Relaxed structures from a DFT study of interstitial Si at the C core of the basal 30° Shockley partial in SiC (P63mc)

They can include metastable forms and reference structures, such as a clean host or a free molecule. Learned potentials proposed many of the starting structures, and made any amorphous part.

The defect in the dipole's cell (C448Si449, charge +1, net moment 1 μB), relaxed in r2SCAN:
897
Lattice="19.1785 -20.1684 -0.681 18.2296 20.1684 0.7312 0 0 12.3107" pbc="T T T"
C 15.459 -0.351 0.01
C 19.069 -2.837 0.145
Si 20.834 -2.199 0.122
C 17.262 -17.956 0.194
Si 20.823 -17.329 0.199
C 20.908 -5.354 0.235
Si 19.121 -4.733 0.221
C 13.803 -2.932 0.214
C 24.44 -2.798 0.177
Si 15.543 -2.237 0.157
Si 26.215 -2.134 0.191
C 15.546 -15.433 0.286
C 20.878 -15.44 0.251
Si 19.105 -14.808 0.26
C 19.137 -12.913 0.29
C 24.491 -12.918 0.313
Si 15.582 -12.289 0.324
Si 20.92 -12.287 0.29
C 15.593 -10.403 0.324
C 20.932 -10.397 0.3
Si 17.374 -9.778 0.3
Si 22.714 -9.759 0.32
C 17.373 -7.888 0.281
C 22.711 -7.859 0.313
Si 15.598 -7.278 0.295
Si 20.926 -7.245 0.279
C 15.589 -5.398 0.263
Si 13.818 -4.803 0.284
Si 24.481 -4.694 0.272
C 13.802 -12.901 0.365
Si 26.279 -12.298 0.356
C 10.257 -10.381 0.432
C 26.284 -10.397 0.38
Si 12.037 -9.771 0.378
Si 28.069 -9.766 0.444
C 12.036 -7.883 0.361
Si 10.26 -7.27 0.429
Si 26.288 -7.209 0.387
C 10.261 -5.37 0.447
C 26.286 -5.298 0.354
Si 10.19 -2.386 0.382
C 28.068 -7.855 0.472
Si 8.464 -4.789 0.525
Si 29.897 -4.698 0.54
C 10.205 -0.52 0.465
C 31.674 -5.352 0.594
C 8.457 -2.915 0.59
C 29.941 -2.801 0.601
C 3.222 -2.839 0.68
Si 4.998 -2.212 0.673
Si 31.753 -2.191 0.69
C 5.085 -0.318 0.769
C 31.878 -0.296 0.838
Si 3.322 0.318 0.788
Si 8.579 0.28 0.76
Si 35.414 0.322 0.842
Si 30.141 0.346 0.909
C 3.415 2.208 0.88
Si 7.013 2.814 0.948
C 8.805 2.146 0.998
C 30.2 2.245 1.024
Si 33.733 2.846 0.962
C 7.067 4.703 0.997
Si 5.283 5.351 0.966
Si 28.479 2.976 1.139
Si 10.681 5.284 1.106
Si 32.013 5.376 1.069
C 10.684 7.201 1.115
C 12.466 4.6 1.209
C 28.488 4.833 1.161
Si 26.708 5.426 1.237
C 26.707 7.305 1.231
Si 12.465 7.845 1.189
Si 28.486 7.91 1.173
C 12.462 9.746 1.205
Si 24.926 10.407 1.232
C 24.931 12.293 1.233
Si 12.473 12.921 1.243
C 25.001 2.257 1.309
Si 12.475 2.653 1.267
C 17.863 4.722 1.34
C 23.182 4.758 1.315
Si 16.073 5.341 1.303
Si 21.405 5.376 1.332
C 16.049 7.237 1.267
C 21.384 7.268 1.302
Si 17.825 7.873 1.293
Si 23.153 7.902 1.281
C 17.815 9.762 1.287
C 23.15 9.783 1.267
Si 14.245 10.384 1.253
Si 19.594 10.399 1.291
C 14.252 12.286 1.278
C 19.602 12.293 1.304
Si 17.825 12.913 1.309
Si 23.157 12.915 1.278
C 17.851 14.804 1.344
C 23.177 14.801 1.315
Si 16.079 15.437 1.34
Si 21.408 15.436 1.348
Si 25.081 0.357 1.43
C 14.328 2.145 1.378
C 19.71 2.215 1.412
Si 17.92 2.834 1.404
Si 23.227 2.869 1.363
C 16.13 17.333 1.404
Si 17.917 17.965 1.425
C 13.053 -0.621 1.54
C 23.351 -0.295 1.516
Si 14.587 0.274 1.53
Si 19.822 0.32 1.519
C 17.996 19.86 1.504
C 18.075 -0.326 1.552
C 19.921 -17.957 1.724
Si 18.157 -17.327 1.741
C 16.414 -2.857 1.719
C 21.742 -2.822 1.684
Si 18.174 -2.214 1.672
Si 23.512 -2.179 1.681
C 18.208 -15.438 1.794
Si 16.44 -14.805 1.824
Si 21.778 -14.808 1.8
C 21.811 -12.911 1.828
Si 18.249 -12.292 1.834
Si 23.598 -12.286 1.849
C 18.262 -10.405 1.838
Si 20.041 -9.769 1.836
C 14.702 -7.884 1.846
C 20.039 -7.873 1.82
Si 18.259 -7.26 1.812
C 18.241 -5.371 1.773
C 23.59 -5.333 1.813
Si 16.461 -4.755 1.786
Si 21.793 -4.717 1.768
C 27.211 -2.719 1.811
Si 13.054 -2.42 1.822
Si 11.348 -0.71 1.764
C 16.467 -12.912 1.854
Si 12.922 -12.274 1.914
C 12.927 -10.394 1.908
C 23.608 -10.391 1.866
Si 14.705 -9.777 1.867
Si 25.392 -9.755 1.909
C 25.391 -7.845 1.915
Si 12.923 -7.275 1.887
Si 23.602 -7.228 1.856
C 12.919 -5.373 1.874
Si 27.196 -4.652 1.899
Si 9.365 -9.766 1.979
C 9.366 -7.881 1.971
Si 7.587 -7.272 2.037
Si 28.967 -7.223 2.028
C 28.978 -5.318 2.047
Si 11.144 -4.768 1.978
C 11.132 -2.754 2.014
C 7.596 -5.394 2.073
Si 5.83 -4.745 2.127
Si 29.054 -2.158 2.141
Si 32.581 -4.723 2.158
C 5.864 -2.851 2.196
C 32.631 -2.826 2.227
Si 2.343 -2.205 2.229
Si 7.635 -2.243 2.176
Si 34.428 -2.201 2.269
C 7.75 -0.351 2.31
C 2.416 -0.31 2.305
Si 0.659 0.321 2.323
Si 5.974 0.303 2.333
Si 27.638 0.555 2.344
C 34.516 -0.306 2.369
Si 32.758 0.33 2.403
Si 4.318 2.833 2.439
C 29.274 -0.291 2.453
C 6.096 2.191 2.459
C 32.84 2.221 2.496
C 4.378 4.723 2.49
Si 9.735 2.747 2.617
Si 31.089 2.863 2.565
C 9.771 4.652 2.62
C 31.121 4.754 2.614
Si 7.98 5.323 2.558
C 7.999 7.229 2.58
Si 9.787 7.849 2.643
C 27.62 2.374 2.702
Si 29.367 5.423 2.693
C 13.365 7.205 2.734
C 29.374 7.302 2.704
C 9.785 9.754 2.671
Si 11.568 10.39 2.735
Si 25.853 2.923 2.82
C 15.181 4.696 2.837
C 25.827 4.797 2.794
Si 13.379 5.294 2.754
Si 24.054 5.402 2.839
C 18.72 7.254 2.838
C 24.043 7.289 2.817
Si 15.147 7.854 2.792
Si 20.492 7.886 2.839
Si 25.817 7.91 2.777
C 15.139 9.749 2.797
C 20.485 9.772 2.827
C 25.816 9.788 2.762
Si 16.922 10.389 2.823
Si 22.261 10.406 2.811
C 11.57 12.297 2.766
C 16.93 12.287 2.842
C 22.268 12.296 2.818
Si 15.151 12.913 2.828
Si 20.493 12.917 2.844
C 11.569 2.122 2.879
C 22.361 2.233 2.92
Si 15.23 2.809 2.912
Si 20.582 2.85 2.938
C 20.527 4.738 2.881
Si 18.745 5.36 2.872
C 15.178 14.805 2.862
C 20.516 14.805 2.879
Si 18.746 15.437 2.893
C 26.059 -0.244 2.984
Si 22.458 0.338 3.035
C 17.037 2.2 2.95
C 18.793 17.331 2.953
C 15.448 -0.346 3.121
C 20.714 -0.311 3.078
Si 17.184 0.307 3.078
C 19.069 -2.838 3.226
Si 20.832 -2.199 3.202
C 17.262 -17.955 3.271
Si 20.818 -17.327 3.277
C 20.876 -15.438 3.329
Si 19.103 -14.807 3.338
C 15.594 -5.401 3.347
C 20.908 -5.355 3.314
Si 19.121 -4.733 3.301
Si 24.487 -4.687 3.349
C 24.456 -2.785 3.254
Si 15.548 -2.235 3.266
Si 26.243 -2.115 3.275
C 15.547 -15.432 3.363
C 13.803 -12.901 3.442
C 19.136 -12.913 3.368
C 24.491 -12.916 3.39
Si 15.583 -12.29 3.401
Si 20.919 -12.287 3.368
Si 26.282 -12.301 3.434
C 15.594 -10.405 3.399
C 20.932 -10.397 3.378
Si 17.375 -9.779 3.378
Si 22.714 -9.76 3.398
C 12.036 -7.888 3.437
C 17.375 -7.889 3.358
C 22.711 -7.86 3.391
Si 15.601 -7.281 3.376
Si 20.926 -7.245 3.358
C 26.288 -5.297 3.43
Si 13.825 -4.811 3.417
C 13.816 -2.942 3.393
C 10.256 -10.381 3.509
C 26.285 -10.399 3.457
Si 12.037 -9.775 3.454
Si 28.069 -9.766 3.521
C 28.069 -7.855 3.548
Si 10.258 -7.28 3.496
Si 26.288 -7.208 3.464
C 10.259 -5.392 3.511
Si 8.475 -4.781 3.61
Si 29.896 -4.699 3.622
Si 11.539 0.353 3.637
C 31.673 -5.352 3.672
C 8.47 -2.901 3.691
C 29.938 -2.803 3.691
Si 10.202 -2.277 3.741
C 3.211 -2.841 3.755
Si 4.981 -2.213 3.751
Si 31.748 -2.187 3.774
C 5.048 -0.319 3.837
C 31.858 -0.293 3.934
Si 3.3 0.319 3.858
Si 35.416 0.322 3.919
Si 8.513 0.285 3.951
Si 30.101 0.354 4.004
C 3.408 2.209 3.958
Si 7 2.822 4.034
Si 33.733 2.847 4.039
Si 5.281 5.355 4.045
C 8.777 2.155 4.096
C 30.203 2.243 4.108
C 7.064 4.708 4.077
Si 32.013 5.376 4.146
Si 28.474 2.932 4.226
C 28.484 4.809 4.243
Si 10.686 5.301 4.185
C 10.683 7.211 4.191
C 12.493 4.69 4.302
Si 26.71 5.421 4.316
C 16.047 7.238 4.342
C 26.707 7.302 4.309
Si 12.469 7.845 4.262
Si 28.485 7.911 4.251
C 12.463 9.746 4.281
C 23.149 9.782 4.345
Si 14.247 10.385 4.33
Si 24.925 10.405 4.31
C 24.929 12.289 4.312
Si 12.473 12.921 4.32
C 25.001 2.266 4.384
Si 12.543 2.814 4.385
Si 23.227 2.87 4.438
C 17.862 4.723 4.416
C 23.182 4.759 4.392
Si 16.072 5.342 4.378
Si 21.404 5.376 4.409
C 21.383 7.268 4.379
Si 17.825 7.873 4.369
Si 23.152 7.901 4.358
C 17.816 9.762 4.364
Si 19.594 10.399 4.368
C 14.253 12.287 4.356
C 19.603 12.293 4.381
Si 17.825 12.914 4.387
Si 23.155 12.912 4.356
C 17.852 14.804 4.421
C 23.172 14.797 4.392
Si 16.079 15.437 4.418
Si 21.404 15.434 4.425
C 10.099 -0.482 4.469
Si 25.12 0.374 4.491
C 14.35 2.184 4.46
C 19.709 2.216 4.49
Si 17.92 2.835 4.481
C 16.13 17.333 4.48
Si 17.917 17.965 4.502
C 18.075 -0.325 4.637
C 23.371 -0.286 4.578
Si 14.533 0.292 4.621
Si 19.821 0.321 4.6
C 17.996 19.86 4.581
C 19.919 -17.957 4.803
Si 18.155 -17.327 4.82
Si 21.796 -4.716 4.845
C 16.424 -2.856 4.808
C 21.746 -2.819 4.76
Si 18.177 -2.213 4.756
Si 23.517 -2.171 4.754
C 12.832 -0.391 4.755
C 18.206 -15.438 4.872
Si 16.439 -14.805 4.902
Si 21.775 -14.805 4.878
C 16.466 -12.912 4.933
C 21.81 -12.909 4.906
Si 18.248 -12.291 4.912
Si 23.598 -12.287 4.928
C 18.261 -10.404 4.917
C 23.608 -10.392 4.944
Si 14.71 -9.783 4.945
Si 20.041 -9.769 4.914
C 14.711 -7.899 4.925
C 20.038 -7.873 4.899
Si 18.258 -7.259 4.891
Si 23.603 -7.228 4.932
C 18.242 -5.371 4.853
C 23.591 -5.333 4.888
Si 16.464 -4.751 4.87
C 27.203 -2.729 4.892
Si 12.89 -2.282 4.894
Si 12.922 -12.274 4.991
C 12.928 -10.394 4.986
Si 25.393 -9.755 4.987
C 9.367 -7.879 5.048
C 25.392 -7.844 4.992
Si 12.934 -7.301 4.97
C 12.933 -5.435 4.958
Si 11.164 -4.838 5.049
Si 27.193 -4.656 4.977
Si 9.365 -9.765 5.057
Si 7.587 -7.271 5.114
Si 28.967 -7.225 5.106
C 7.592 -5.395 5.146
C 28.976 -5.321 5.126
C 11.178 -3.003 5.087
Si 5.824 -4.751 5.203
Si 32.583 -4.724 5.235
Si 29.025 -2.146 5.22
C 5.834 -2.863 5.272
C 32.636 -2.828 5.303
Si 2.341 -2.205 5.31
Si 7.583 -2.237 5.257
Si 34.431 -2.201 5.346
C 2.414 -0.31 5.389
C 7.564 -0.347 5.395
C 34.524 -0.306 5.444
Si 0.656 0.321 5.404
Si 5.884 0.315 5.417
C 29.163 -0.26 5.514
Si 32.771 0.332 5.472
C 6.074 2.2 5.538
Si 4.308 2.843 5.519
C 32.844 2.222 5.574
Si 31.093 2.866 5.639
C 4.373 4.729 5.568
Si 7.988 5.32 5.634
Si 9.773 2.748 5.686
C 9.786 4.655 5.695
C 31.122 4.755 5.691
C 8.002 7.227 5.658
Si 9.787 7.854 5.721
C 9.785 9.757 5.749
C 27.592 2.378 5.775
Si 13.395 5.336 5.847
Si 29.368 5.425 5.762
C 13.372 7.231 5.818
C 29.374 7.303 5.778
C 25.816 9.788 5.84
Si 11.569 10.391 5.812
C 11.571 12.298 5.843
C 11.627 2.136 5.899
Si 25.839 2.934 5.894
C 15.188 4.709 5.92
C 25.821 4.804 5.873
Si 24.05 5.405 5.916
C 18.719 7.254 5.915
C 24.041 7.291 5.895
Si 15.153 7.864 5.871
Si 20.492 7.886 5.916
Si 25.816 7.91 5.854
C 15.143 9.756 5.875
C 20.485 9.772 5.905
Si 16.924 10.393 5.901
Si 22.261 10.406 5.889
C 16.932 12.289 5.92
C 22.268 12.296 5.898
Si 15.152 12.913 5.905
Si 20.493 12.917 5.923
C 15.179 14.805 5.94
C 25.954 -0.281 6.041
C 17.042 2.203 6.031
C 22.364 2.233 5.998
Si 15.246 2.822 5.995
Si 20.582 2.85 6.016
C 20.527 4.738 5.958
Si 18.744 5.36 5.95
C 20.516 14.804 5.959
Si 18.746 15.437 5.972
C 18.791 17.331 6.032
C 10.202 -0.518 6.089
Si 22.469 0.339 6.105
Si 27.594 0.559 6.138
C 15.425 -0.34 6.19
C 20.722 -0.31 6.154
Si 11.875 0.245 6.227
Si 17.17 0.308 6.154
C 19.073 -2.837 6.306
C 24.441 -2.798 6.332
Si 15.522 -2.228 6.333
Si 20.836 -2.198 6.28
Si 26.216 -2.134 6.346
C 17.261 -17.956 6.35
Si 20.816 -17.326 6.356
C 15.546 -15.433 6.441
C 20.874 -15.437 6.406
Si 19.102 -14.806 6.416
C 19.135 -12.912 6.446
Si 20.919 -12.286 6.446
C 17.37 -7.884 6.437
Si 20.926 -7.244 6.435
C 15.58 -5.385 6.423
C 20.909 -5.354 6.392
Si 19.123 -4.732 6.379
Si 24.481 -4.694 6.427
C 13.774 -2.883 6.424
C 13.802 -12.901 6.52
C 24.494 -12.92 6.467
Si 15.582 -12.29 6.481
Si 26.283 -12.301 6.51
C 15.594 -10.406 6.481
C 20.932 -10.396 6.456
C 26.286 -10.399 6.534
Si 12.036 -9.777 6.535
Si 17.372 -9.776 6.456
Si 22.714 -9.759 6.476
C 12.034 -7.896 6.518
C 22.711 -7.859 6.468
Si 15.593 -7.271 6.453
Si 26.288 -7.208 6.542
C 26.286 -5.297 6.509
Si 13.804 -4.773 6.47
C 10.255 -10.384 6.587
Si 28.07 -9.764 6.599
C 28.069 -7.854 6.627
Si 10.255 -7.284 6.585
C 10.253 -5.41 6.598
Si 10.249 -2.328 6.582
C 31.674 -5.352 6.75
Si 8.478 -4.781 6.678
Si 29.897 -4.698 6.695
C 8.483 -2.903 6.736
C 3.21 -2.842 6.838
C 29.942 -2.801 6.756
Si 4.98 -2.213 6.834
Si 31.753 -2.191 6.845
Si 8.621 0.256 6.85
C 5.031 -0.32 6.939
C 31.879 -0.296 6.993
Si 3.293 0.32 6.952
Si 35.413 0.322 6.999
C 3.403 2.21 7.037
Si 30.142 0.346 7.064
Si 7.024 2.802 7.101
Si 33.732 2.846 7.118
Si 5.288 5.348 7.12
C 8.824 2.127 7.152
C 30.2 2.245 7.179
C 7.076 4.695 7.15
Si 32.012 5.376 7.225
Si 28.479 2.976 7.295
C 28.488 4.833 7.317
Si 10.692 5.306 7.262
C 10.686 7.216 7.268
Si 12.47 7.856 7.344
Si 28.485 7.909 7.329
Si 12.542 2.808 7.439
C 12.497 4.694 7.371
Si 26.708 5.425 7.393
C 16.049 7.243 7.423
C 26.706 7.304 7.387
Si 17.826 7.875 7.448
Si 23.152 7.901 7.437
C 12.464 9.753 7.36
C 17.817 9.764 7.442
C 23.149 9.783 7.423
Si 14.248 10.388 7.408
Si 19.595 10.4 7.446
Si 24.925 10.406 7.389
C 14.254 12.288 7.434
C 24.93 12.291 7.391
Si 12.473 12.922 7.398
Si 23.156 12.913 7.436
C 14.354 2.188 7.536
C 25.001 2.257 7.465
Si 23.227 2.869 7.518
C 17.863 4.724 7.496
C 23.182 4.758 7.47
Si 16.076 5.348 7.46
Si 21.404 5.376 7.487
C 21.382 7.268 7.457
C 19.603 12.293 7.46
Si 17.826 12.915 7.465
C 17.851 14.804 7.5
C 23.173 14.797 7.473
Si 16.079 15.437 7.496
Si 21.405 15.434 7.505
Si 25.082 0.357 7.586
C 19.709 2.216 7.569
Si 17.921 2.836 7.562
C 16.129 17.333 7.56
Si 17.915 17.965 7.582
C 12.778 -0.378 7.739
C 18.068 -0.323 7.71
C 23.353 -0.294 7.672
Si 14.52 0.297 7.699
Si 19.819 0.321 7.675
C 17.993 19.86 7.662
C 21.745 -2.822 7.84
Si 18.169 -2.212 7.829
Si 23.514 -2.179 7.836
C 19.919 -17.956 7.882
Si 18.156 -17.327 7.898
C 18.238 -5.368 7.929
Si 16.458 -4.745 7.943
Si 21.795 -4.717 7.924
C 16.412 -2.85 7.876
Si 12.871 -2.258 7.949
C 18.207 -15.438 7.95
Si 16.439 -14.805 7.98
Si 21.778 -14.809 7.953
C 16.467 -12.912 8.011
C 21.812 -12.911 7.983
Si 18.248 -12.29 7.99
Si 23.599 -12.287 8.003
C 18.261 -10.403 7.994
C 23.608 -10.392 8.02
Si 14.705 -9.776 8.022
Si 20.04 -9.768 7.991
C 14.701 -7.886 8.001
C 20.037 -7.872 7.976
Si 12.921 -7.275 8.041
Si 18.256 -7.257 7.968
Si 23.603 -7.228 8.011
C 12.909 -5.389 8.025
C 23.591 -5.333 7.969
C 27.212 -2.719 7.966
Si 12.922 -12.275 8.07
C 12.928 -10.397 8.064
Si 9.363 -9.768 8.137
Si 25.393 -9.754 8.063
C 9.363 -7.888 8.13
C 25.391 -7.845 8.07
Si 11.134 -4.764 8.117
Si 27.196 -4.652 8.054
C 11.11 -2.853 8.139
Si 7.59 -7.266 8.193
Si 28.968 -7.223 8.184
C 7.601 -5.386 8.227
C 28.979 -5.318 8.202
Si 5.835 -4.743 8.279
Si 32.581 -4.723 8.314
C 5.868 -2.851 8.345
Si 7.644 -2.238 8.31
Si 29.054 -2.158 8.296
C 32.631 -2.826 8.383
Si 2.339 -2.205 8.389
Si 34.428 -2.201 8.425
C 7.746 -0.35 8.404
C 2.408 -0.31 8.473
C 34.516 -0.306 8.526
Si 0.655 0.321 8.485
Si 5.979 0.301 8.461
Si 27.639 0.555 8.499
C 29.275 -0.291 8.608
Si 32.758 0.33 8.559
C 6.097 2.189 8.605
Si 4.32 2.832 8.59
C 4.379 4.722 8.643
C 32.84 2.221 8.652
Si 9.774 2.744 8.748
Si 31.088 2.864 8.721
Si 7.989 5.321 8.71
C 8.001 7.229 8.735
C 9.784 4.657 8.766
C 31.121 4.754 8.769
Si 29.367 5.423 8.849
Si 9.787 7.856 8.798
C 9.785 9.758 8.827
C 11.63 2.164 8.943
C 27.62 2.374 8.857
C 25.826 4.797 8.949
Si 13.39 5.333 8.925
C 13.371 7.23 8.897
C 29.373 7.302 8.86
Si 25.816 7.909 8.932
C 25.815 9.785 8.918
Si 11.569 10.392 8.892
C 11.571 12.299 8.922
Si 25.853 2.923 8.975
C 15.185 4.71 8.999
C 20.527 4.738 9.037
Si 18.744 5.361 9.029
Si 24.054 5.402 8.994
C 18.719 7.255 8.994
C 24.042 7.288 8.973
Si 15.152 7.864 8.951
Si 20.492 7.886 8.994
C 15.142 9.756 8.953
C 20.485 9.773 8.983
Si 16.924 10.393 8.979
Si 22.261 10.406 8.968
C 16.931 12.29 8.998
C 22.268 12.296 8.976
Si 15.152 12.914 8.984
Si 20.493 12.917 9.001
C 15.178 14.806 9.018
C 20.516 14.804 9.037
C 26.06 -0.243 9.14
C 17.037 2.204 9.111
C 22.36 2.233 9.075
Si 15.237 2.823 9.077
Si 20.581 2.85 9.094
Si 18.746 15.436 9.05
C 18.79 17.331 9.111
C 20.715 -0.311 9.23
Si 11.868 0.286 9.164
Si 17.163 0.308 9.226
Si 22.459 0.339 9.189
C 15.411 -0.335 9.266
C 17.262 -17.956 9.428
Si 20.823 -17.329 9.432
C 19.071 -2.838 9.378
C 24.457 -2.785 9.409
Si 15.514 -2.225 9.401
Si 20.833 -2.198 9.356
Si 26.243 -2.114 9.43
C 15.547 -15.433 9.518
C 20.878 -15.439 9.483
Si 19.104 -14.808 9.493
C 19.136 -12.913 9.523
C 24.491 -12.916 9.545
Si 20.92 -12.287 9.523
C 20.932 -10.397 9.533
Si 17.372 -9.776 9.533
C 17.369 -7.883 9.513
C 22.711 -7.86 9.546
Si 15.591 -7.269 9.528
Si 20.926 -7.245 9.513
C 15.576 -5.385 9.497
C 20.908 -5.354 9.469
Si 13.802 -4.767 9.535
Si 19.122 -4.732 9.454
Si 24.487 -4.687 9.505
C 13.764 -2.88 9.484
C 13.803 -12.901 9.598
Si 15.583 -12.289 9.557
Si 26.28 -12.298 9.587
C 15.593 -10.404 9.556
C 26.285 -10.397 9.611
Si 12.036 -9.775 9.609
Si 22.714 -9.76 9.553
C 12.033 -7.891 9.59
Si 26.289 -7.208 9.619
C 26.288 -5.298 9.585
C 10.255 -10.381 9.666
Si 28.07 -9.765 9.677
C 28.069 -7.854 9.704
Si 10.257 -7.277 9.652
C 10.257 -5.398 9.666
Si 10.267 -2.23 9.73
C 31.673 -5.352 9.828
Si 8.491 -4.76 9.758
Si 29.896 -4.699 9.778
C 8.507 -2.867 9.827
C 29.937 -2.803 9.846
C 3.219 -2.839 9.91
Si 4.995 -2.212 9.9
Si 31.748 -2.187 9.93
C 10.318 -0.347 9.903
C 5.078 -0.318 9.988
Si 3.319 0.318 10.014
Si 8.616 0.298 9.97
C 31.858 -0.293 10.09
Si 35.415 0.322 10.077
C 3.415 2.207 10.112
Si 30.101 0.354 10.16
C 8.787 2.171 10.219
Si 7.011 2.822 10.171
Si 33.733 2.847 10.195
C 7.065 4.71 10.226
Si 5.283 5.354 10.196
C 30.202 2.243 10.264
Si 10.682 5.308 10.337
Si 32.014 5.376 10.302
C 10.682 7.216 10.345
Si 28.474 2.932 10.381
C 12.486 4.692 10.448
C 28.484 4.809 10.398
Si 12.468 7.848 10.425
Si 28.484 7.912 10.407
C 12.463 9.749 10.44
C 25.001 2.266 10.539
Si 12.511 2.81 10.498
C 23.182 4.759 10.547
Si 16.072 5.344 10.54
Si 26.71 5.42 10.471
C 16.047 7.24 10.502
C 21.383 7.268 10.535
C 26.707 7.302 10.464
Si 17.825 7.874 10.527
Si 23.153 7.901 10.514
C 17.816 9.763 10.52
C 23.149 9.783 10.501
Si 14.247 10.386 10.487
Si 19.594 10.399 10.524
Si 24.925 10.407 10.465
C 14.253 12.287 10.512
C 19.602 12.293 10.538
C 24.93 12.291 10.467
Si 12.473 12.922 10.477
Si 17.825 12.914 10.543
Si 23.157 12.915 10.511
C 23.176 14.8 10.547
Si 25.12 0.374 10.646
C 14.334 2.191 10.619
C 19.709 2.216 10.647
Si 17.919 2.836 10.64
Si 23.227 2.87 10.593
C 17.862 4.724 10.575
Si 21.404 5.376 10.565
C 17.852 14.804 10.578
Si 16.079 15.437 10.574
Si 21.408 15.436 10.58
C 16.13 17.333 10.637
C 23.372 -0.286 10.732
Si 19.82 0.321 10.749
Si 17.917 17.965 10.659
C 17.995 19.86 10.741
C 12.809 -0.382 10.774
C 18.075 -0.325 10.778
Si 14.51 0.299 10.792
C 16.418 -2.858 10.94
C 21.746 -2.819 10.914
Si 18.173 -2.213 10.9
Si 23.517 -2.171 10.909
C 19.924 -17.958 10.958
Si 18.158 -17.329 10.975
C 18.208 -15.439 11.028
Si 21.778 -14.808 11.032
Si 18.257 -7.259 11.045
C 18.24 -5.371 11.006
C 23.591 -5.333 11.043
Si 16.461 -4.751 11.013
Si 21.796 -4.716 11
C 27.202 -2.729 11.047
Si 12.885 -2.25 11.017
Si 16.44 -14.805 11.058
C 16.467 -12.912 11.088
C 21.811 -12.911 11.061
Si 12.922 -12.272 11.147
Si 18.249 -12.291 11.067
Si 23.598 -12.287 11.082
C 12.927 -10.392 11.142
C 18.261 -10.404 11.071
C 23.608 -10.391 11.099
Si 14.708 -9.779 11.099
Si 20.041 -9.769 11.069
Si 25.392 -9.754 11.142
C 14.706 -7.893 11.078
C 20.037 -7.873 11.053
C 25.391 -7.844 11.148
Si 12.928 -7.29 11.113
Si 23.603 -7.228 11.087
C 12.922 -5.417 11.092
Si 27.193 -4.656 11.132
Si 9.366 -9.761 11.215
C 9.37 -7.872 11.209
Si 11.156 -4.802 11.182
C 11.151 -2.937 11.205
Si 7.589 -7.267 11.265
Si 28.967 -7.225 11.262
C 7.598 -5.388 11.295
C 28.976 -5.321 11.281
Si 5.831 -4.744 11.355
Si 32.583 -4.724 11.391
C 5.857 -2.852 11.421
Si 7.617 -2.226 11.382
Si 29.025 -2.146 11.376
C 32.636 -2.829 11.459
Si 2.349 -2.205 11.464
Si 34.43 -2.201 11.502
C 2.43 -0.31 11.544
C 7.698 -0.333 11.498
Si 5.962 0.311 11.544
Si 11.266 0.273 11.524
C 34.522 -0.306 11.601
Si 0.665 0.32 11.559
Si 32.77 0.331 11.628
C 29.163 -0.261 11.669
C 6.095 2.198 11.685
C 32.843 2.222 11.729
Si 4.32 2.836 11.669
C 4.377 4.725 11.722
Si 9.718 2.788 11.81
Si 31.092 2.866 11.795
C 9.76 4.678 11.845
C 31.122 4.755 11.846
Si 7.975 5.333 11.787
C 7.995 7.235 11.813
C 11.507 2.115 11.94
C 27.591 2.378 11.93
Si 29.368 5.425 11.918
C 29.375 7.303 11.934
Si 9.785 7.85 11.878
C 9.785 9.755 11.906
Si 25.839 2.934 12.05
C 25.821 4.804 12.029
Si 13.378 5.301 12.009
C 13.365 7.21 11.98
Si 15.147 7.856 12.03
Si 25.817 7.911 12.009
C 15.14 9.75 12.031
C 25.817 9.79 11.995
Si 11.568 10.39 11.97
Si 22.261 10.407 12.045
C 11.57 12.297 12
C 15.181 4.701 12.08
C 20.528 4.738 12.114
Si 18.745 5.36 12.107
Si 24.051 5.406 12.071
C 18.72 7.254 12.071
C 24.042 7.291 12.05
Si 20.493 7.886 12.072
C 20.485 9.773 12.061
Si 16.922 10.39 12.057
C 16.93 12.287 12.075
C 22.269 12.297 12.053
Si 15.151 12.912 12.061
Si 20.494 12.917 12.078
C 15.178 14.804 12.096
C 20.518 14.806 12.114
Si 18.748 15.437 12.127
C 25.953 -0.281 12.196
C 17.036 2.201 12.188
C 22.364 2.233 12.153
Si 15.228 2.813 12.152
Si 20.583 2.849 12.171
C 18.796 17.332 12.188
C 20.721 -0.311 12.306
Si 17.188 0.307 12.297
Si 22.469 0.338 12.259
Si 27.593 0.559 12.293
